Relaxed structures from a DFT study of the aqueous cleavage of the In-N bond of [In(OH)3-NH2]⁻ (a cluster model of InN in an alkali) by HF2⁻; 3 further explicit waters

They can include metastable forms and fragments. Learned potentials proposed many of the starting structures.

The reactants' complex (2 F, 12 H, 1 In, 1 N and 6 O atoms, charge -2, singlet), relaxed in B3LYP-D4 in a continuum of water:
22
pbc="F F F"
O 0.147 -1.798 1.69
In -0.076 -0.778 -0.108
O -1.731 -1.025 -1.368
O 1.25 0.777 -0.573
N 1.233 -2.334 -1.197
F -0.664 2.784 -0.408
F -0.135 0.542 3.236
O -2.008 1.554 -2.328
O -1.372 0.786 1.022
O 2.12 1.241 2.026
H -1.508 2.056 -1.634
H -1.525 -1.651 -2.078
H 0.692 1.585 -0.611
H 0.85 -3.281 -1.123
H 1.333 -2.125 -2.194
H 0.059 -1.111 2.383
H 2.176 -2.36 -0.798
H -1.937 0.612 -2.035
H -1.138 1.65 0.56
H -0.939 0.796 1.933
H 1.297 0.992 2.522
H 1.876 1.087 1.079

The products' complex (2 F, 12 H, 1 In, 1 N and 6 O atoms, charge -2, singlet), relaxed in B3LYP-D4 in a continuum of water:
22
pbc="F F F"
O 0.555 -1.355 -1.161
In 0.629 0.737 -1.396
O 0.257 1.931 0.295
O 1.081 1.6 -3.245
N -2.967 -0.549 0.189
F 2.732 0.673 -0.89
F -1.444 0.803 -1.899
O 3.047 -0.339 1.545
O 0.596 -1.715 1.51
O -1.143 0.397 2.045
H -0.298 -1.672 -1.494
H 1.108 2.146 0.706
H 2.044 1.691 -3.309
H -2.536 -0.114 -0.64
H -3.952 -0.278 0.205
H 2.211 -0.852 1.628
H 2.977 0.058 0.643
H -2.943 -1.561 0.05
H 0.563 -1.642 0.515
H -0.023 -1.005 1.807
H -1.869 0.047 1.45
H -0.627 1.002 1.445

An intermediate (2 F, 12 H, 1 In, 1 N and 6 O atoms, charge -2, singlet), relaxed in B3LYP-D4 in a continuum of water:
22
pbc="F F F"
O -1.513 -3.149 0.439
In -0.717 -1.221 0.263
O -2.373 -0.504 -0.897
O -0.92 0.234 1.772
N 0.62 -0.634 -1.429
F 1.097 -1.943 1.209
F 2.161 1.508 -0.603
O 0.025 2.469 0.537
O 2.943 -0.025 1.381
O -1.794 2.039 -1.559
H -0.888 -3.689 0.945
H -3.185 -0.547 -0.372
H -0.307 0.023 2.492
H 1.245 -1.397 -1.698
H 0.083 -0.372 -2.259
H 1.216 0.182 -1.163
H 0.863 2.142 0.106
H -0.313 1.68 1.039
H 2.274 -0.751 1.344
H 2.68 0.578 0.637
H -1.15 2.276 -0.853
H -2.049 1.102 -1.33

An intermediate (2 F, 12 H, 1 In, 1 N and 6 O atoms, charge -2, singlet), relaxed in B3LYP-D4 in a continuum of water:
22
pbc="F F F"
O 1.976 -0.384 -0.109
In 0.11 0.745 -0.258
O -1.815 1.734 -0.28
O 1.019 2.069 -1.657
N -0.707 -0.871 1.177
F 0.59 1.919 1.516
F -0.642 -0.615 -1.83
O 1.047 -2.627 -1.272
O 2.411 0.225 2.484
O -3.241 -0.336 -1.198
H 2.644 0.04 -0.668
H -1.949 2.138 0.59
H 0.373 2.749 -1.896
H -0.581 -0.62 2.16
H -0.233 -1.765 1.027
H 0.297 -2.093 -1.615
H 1.543 -1.907 -0.796
H -1.706 -1.028 1.025
H 1.753 0.948 2.366
H 2.404 -0.138 1.558
H -2.394 -0.678 -1.558
H -2.897 0.494 -0.765
